Relaxed surfaces of Sr3Fe2O7 (Cmcm)

Miller indices refer to the conventional cell with roughly a = 5.4 Å, b = 20.1 Å, c = 5.4 Å. A slab's termination, or an adsorbate's site, needn't be the most stable one. Unless it was free, the lattice is the bulk crystal's, which may come from another functional.

A (010) slab (8 Fe, 28 O and 12 Sr atoms, net moment 31.3 μB), relaxed in r2SCAN:
48
Lattice="5.4158 0 0 0 5.4153 0 0 0 33.2584" pbc="T T F"
O 4.062 0 7.716
O 1.354 2.708 7.783
Sr 1.354 0 7.953
Sr 4.062 2.708 7.953
Fe 4.062 0 9.622
O 0.006 1.36 9.668
O 2.702 1.36 9.668
Fe 1.354 2.708 9.661
O 0.006 4.055 9.668
O 2.702 4.055 9.668
O 1.354 2.708 11.542
Sr 1.354 0 11.606
O 4.062 0 11.634
Sr 4.062 2.708 11.605
Fe 4.062 0 13.523
O 2.716 1.343 13.511
O 5.408 1.343 13.511
O 2.716 4.072 13.511
O 5.408 4.072 13.511
Fe 1.354 2.708 13.561
Sr 1.354 0 15.282
Sr 4.062 2.708 15.276
O 4.062 0 15.443
O 1.354 2.708 15.495
O 1.354 0 17.816
O 4.062 2.708 17.763
Sr 4.062 0 17.976
Sr 1.354 2.708 17.982
Fe 1.354 0 19.735
O 0.008 1.343 19.747
O 2.7 1.343 19.747
Fe 4.062 2.708 19.697
O 0.008 4.072 19.747
O 2.7 4.072 19.747
O 1.354 0 21.625
Sr 4.062 0 21.653
Sr 1.354 2.708 21.653
O 4.062 2.708 21.717
Fe 1.354 0 23.636
O 2.714 1.36 23.591
O 5.41 1.36 23.591
Fe 4.062 2.708 23.597
O 2.714 4.055 23.591
O 5.41 4.055 23.591
Sr 4.062 0 25.305
Sr 1.354 2.708 25.305
O 1.354 0 25.542
O 4.062 2.708 25.476
